Relaxed structures: La4Co2ZnCd2

Biaxial strain was applied to La4Co2ZnCd2 in the (001) plane. Positive strain is tensile. Indices refer to the conventional cell of the ordered crystal (Pm). The atoms and the rest of the lattice relaxed, so that the only stress is the imposed one.

La4Co2ZnCd2 (Pm), -3% biaxial strain in the (001) plane, relaxed in r2SCAN (VASP):
{"group": "Pm", "cell": {"a": 7.321, "b": 3.741, "c": 8.363, "beta": 107.69}, "sites": [["Cd", "1b", 0.0011, 0.5, 0.0062], ["Cd", "1b", 0.3059, 0.5, 0.5041], ["Co", "1b", 0.3611, 0.5, 0.8909], ["Co", "1b", 0.6476, 0.5, 0.1108], ["La", "1a", 0.0847, 0, 0.717], ["La", "1a", 0.3996, 0, 0.1939], ["La", "1a", 0.6062, 0, 0.802], ["La", "1a", 0.9017, 0, 0.2889], ["Zn", "1b", 0.6921, 0.5, 0.4862]]}

La4Co2ZnCd2 (Pm), -3% biaxial strain in the (001) plane, relaxed in PBEsol (VASP):
{"group": "Pm", "cell": {"a": 7.189, "b": 3.657, "c": 8.263, "beta": 107.09}, "sites": [["Cd", "1b", 0.002, 0.5, 0.0055], ["Cd", "1b", 0.3106, 0.5, 0.5064], ["Co", "1b", 0.3421, 0.5, 0.8786], ["Co", "1b", 0.6628, 0.5, 0.1255], ["La", "1a", 0.0759, 0, 0.712], ["La", "1a", 0.4015, 0, 0.1854], ["La", "1a", 0.6038, 0, 0.8117], ["La", "1a", 0.9117, 0, 0.293], ["Zn", "1b", 0.6895, 0.5, 0.4818]]}

La4Co2ZnCd2 (Pm), -1.5% biaxial strain in the (001) plane, relaxed in r2SCAN (VASP):
{"group": "Pm", "cell": {"a": 7.435, "b": 3.799, "c": 8.246, "beta": 108.52}, "sites": [["Cd", "1b", 0.0012, 0.5, 0.0076], ["Cd", "1b", 0.3031, 0.5, 0.5024], ["Co", "1b", 0.3636, 0.5, 0.8918], ["Co", "1b", 0.6475, 0.5, 0.1109], ["La", "1a", 0.09, 0, 0.7193], ["La", "1a", 0.3994, 0, 0.1952], ["La", "1a", 0.607, 0, 0.7993], ["La", "1a", 0.8969, 0, 0.2879], ["Zn", "1b", 0.6912, 0.5, 0.4857]]}

La4Co2ZnCd2 (Pm), -1.5% biaxial strain in the (001) plane, relaxed in PBEsol (VASP):
{"group": "Pm", "cell": {"a": 7.3, "b": 3.714, "c": 8.149, "beta": 108.02}, "sites": [["Cd", "1b", 0.0028, 0.5, 0.0073], ["Cd", "1b", 0.3069, 0.5, 0.5034], ["Co", "1b", 0.3456, 0.5, 0.8806], ["Co", "1b", 0.6606, 0.5, 0.1229], ["La", "1a", 0.0826, 0, 0.7149], ["La", "1a", 0.4018, 0, 0.1875], ["La", "1a", 0.6048, 0, 0.8083], ["La", "1a", 0.9051, 0, 0.2915], ["Zn", "1b", 0.6898, 0.5, 0.4837]]}

La4Co2ZnCd2 (Pm), +1.5% biaxial strain in the (001) plane, relaxed in r2SCAN (VASP):
{"group": "Pm", "cell": {"a": 7.661, "b": 3.914, "c": 8.041, "beta": 109.96}, "sites": [["Cd", "1b", 0.0024, 0.5, 0.0102], ["Cd", "1b", 0.2975, 0.5, 0.5002], ["Co", "1b", 0.3656, 0.5, 0.894], ["Co", "1b", 0.6464, 0.5, 0.1101], ["La", "1a", 0.0991, 0, 0.7242], ["La", "1a", 0.3997, 0, 0.1982], ["La", "1a", 0.608, 0, 0.7949], ["La", "1a", 0.8895, 0, 0.2846], ["Zn", "1b", 0.6918, 0.5, 0.4835]]}

La4Co2ZnCd2 (Pm), +1.5% biaxial strain in the (001) plane, relaxed in PBEsol (VASP):
{"group": "Pm", "cell": {"a": 7.522, "b": 3.827, "c": 7.955, "beta": 109.77}, "sites": [["Cd", "1b", 0.0038, 0.5, 0.0103], ["Cd", "1b", 0.2988, 0.5, 0.499], ["Co", "1b", 0.354, 0.5, 0.8843], ["Co", "1b", 0.6547, 0.5, 0.1194], ["La", "1a", 0.0935, 0, 0.7208], ["La", "1a", 0.4026, 0, 0.1929], ["La", "1a", 0.6053, 0, 0.8012], ["La", "1a", 0.8951, 0, 0.2875], ["Zn", "1b", 0.6921, 0.5, 0.4846]]}

La4Co2ZnCd2 (Pm), +3% biaxial strain in the (001) plane, relaxed in r2SCAN (VASP):
{"group": "Pm", "cell": {"a": 7.774, "b": 3.972, "c": 7.948, "beta": 110.59}, "sites": [["Cd", "1b", 0.0035, 0.5, 0.0112], ["Cd", "1b", 0.2943, 0.5, 0.4995], ["Co", "1b", 0.3652, 0.5, 0.8957], ["Co", "1b", 0.6451, 0.5, 0.1089], ["La", "1a", 0.1031, 0, 0.7266], ["La", "1a", 0.4003, 0, 0.2001], ["La", "1a", 0.6082, 0, 0.7929], ["La", "1a", 0.8862, 0, 0.2823], ["Zn", "1b", 0.694, 0.5, 0.4828]]}

La4Co2ZnCd2 (Pm), +3% biaxial strain in the (001) plane, relaxed in PBEsol (VASP):
{"group": "Pm", "cell": {"a": 7.634, "b": 3.884, "c": 7.866, "beta": 110.52}, "sites": [["Cd", "1b", 0.0047, 0.5, 0.0116], ["Cd", "1b", 0.2946, 0.5, 0.4973], ["Co", "1b", 0.3564, 0.5, 0.8863], ["Co", "1b", 0.6527, 0.5, 0.1176], ["La", "1a", 0.0979, 0, 0.7236], ["La", "1a", 0.4034, 0, 0.1956], ["La", "1a", 0.605, 0, 0.7981], ["La", "1a", 0.8911, 0, 0.2854], ["Zn", "1b", 0.6942, 0.5, 0.4847]]}

La4Co2ZnCd2 (Pm), +3% biaxial strain in the (001) plane, other dimensions held, relaxed in r2SCAN (VASP):
{"group": "Pm", "cell": {"a": 7.774, "b": 3.972, "c": 8.168, "beta": 109.82}, "sites": [["Cd", "1b", 0.0004, 0.5, 0.0092], ["Cd", "1b", 0.2987, 0.5, 0.5025], ["Co", "1b", 0.3706, 0.5, 0.8954], ["Co", "1b", 0.6436, 0.5, 0.1106], ["La", "1a", 0.1053, 0, 0.7287], ["La", "1a", 0.3997, 0, 0.1977], ["La", "1a", 0.6069, 0, 0.7957], ["La", "1a", 0.8865, 0, 0.2816], ["Zn", "1b", 0.6884, 0.5, 0.4787]]}

La4Co2ZnCd2 (Pm), +3% biaxial strain in the (001) plane, other dimensions held, relaxed in PBEsol (VASP):
{"group": "Pm", "cell": {"a": 7.634, "b": 3.884, "c": 8.073, "beta": 109.45}, "sites": [["Cd", "1b", 0.002, 0.5, 0.0095], ["Cd", "1b", 0.3001, 0.5, 0.5021], ["Co", "1b", 0.3614, 0.5, 0.8858], ["Co", "1b", 0.6502, 0.5, 0.1204], ["La", "1a", 0.0996, 0, 0.7249], ["La", "1a", 0.4019, 0, 0.1925], ["La", "1a", 0.6045, 0, 0.8018], ["La", "1a", 0.8919, 0, 0.2849], ["Zn", "1b", 0.6883, 0.5, 0.4782]]}
